Relaxed point defects in Al5Os3SiIr (P4mm)

Each is one defect in a periodic cell, named by the atoms that it adds and removes. Nearby atoms may have rearranged, and its site needn't be the most stable one. Unless it was free, the lattice is the bulk crystal's, which may come from another functional.

One interstitial H atom (Al40HIr8Os24Si8), relaxed in PBEsol with the lattice free:
81
Lattice="-6.202 -6.1985 -0.0019 0 12.397 0.0038 0 30.9882 -14.0553" pbc="T T T"
H -4.652 38.233 -13.986
Os -4.652 23.263 -12.416
Os -1.568 26.342 -12.416
Os -4.652 29.431 -12.415
Os -1.554 29.438 -12.415
Os -4.652 32.543 -12.425
Os -1.534 32.54 -12.414
Os -1.547 35.637 -12.413
Os -4.652 26.355 -12.346
Si -6.201 21.692 -11.25
Si -3.087 24.783 -11.228
Si -3.094 27.903 -11.224
Si -6.2 30.994 -11.247
Si -3.104 30.994 -11.247
Si -0.015 30.981 -11.226
Si -3.103 34.089 -11.246
Si -0.007 34.101 -11.222
Al -4.652 17.05 -9.795
Al -4.652 20.145 -9.8
Al -1.555 20.145 -9.795
Al -4.652 23.241 -9.796
Al -1.55 23.244 -9.791
Al -4.652 26.345 -9.773
Al -1.547 26.344 -9.793
Al -1.551 29.442 -9.789
Os -3.102 18.596 -8.563
Os -6.201 21.694 -8.563
Os -3.103 21.694 -8.563
Os -0.003 21.697 -8.561
Os -3.1 24.792 -8.563
Os 0 24.795 -8.561
Os -3.099 27.895 -8.559
Os -0.002 30.991 -8.561
Al -4.652 13.946 -7.084
Al -4.652 17.048 -7.086
Al -1.55 17.046 -7.086
Al -4.652 20.144 -7.088
Al -1.552 20.145 -7.086
Al -4.652 23.243 -7.086
Al -1.552 23.244 -7.084
Al -1.55 26.343 -7.084
Ir -3.101 9.297 -5.558
Ir -6.201 12.398 -5.559
Ir -3.103 12.398 -5.559
Ir -0.002 12.395 -5.554
Ir -6.201 15.495 -5.557
Ir -3.103 15.495 -5.557
Ir -0.001 15.495 -5.556
Ir -3.1 18.594 -5.552
Al -4.652 7.746 -4.26
Al -1.554 10.845 -4.258
Al -4.652 10.851 -4.255
Al -4.652 13.947 -4.251
Al -1.557 13.946 -4.253
Al -4.652 17.041 -4.25
Al -1.548 17.043 -4.256
Al -1.545 20.144 -4.251
Al -6.198 0.002 -2.727
Al -6.2 3.096 -2.726
Al -3.104 3.096 -2.726
Al -3.085 6.186 -2.744
Al -3.095 9.304 -2.745
Al -3.106 12.399 -2.723
Al -0.017 12.384 -2.742
Al -0.007 15.503 -2.743
Os -4.652 1.55 -1.457
Os -1.543 4.641 -1.481
Os -4.652 4.662 -1.47
Os -4.652 7.744 -1.546
Os -1.561 7.746 -1.466
Os -4.652 10.838 -1.465
Os -1.559 10.839 -1.479
Os -1.541 13.944 -1.465
Al -6.195 0 -0.019
Al -3.108 0 -0.019
Al -3.102 3.096 -0.018
Al -0.03 3.132 -0.022
Al -3.011 6.127 -0.024
Al -3.072 9.33 -0.02
Al 0 9.295 -0.017
Al -0.091 12.325 -0.022
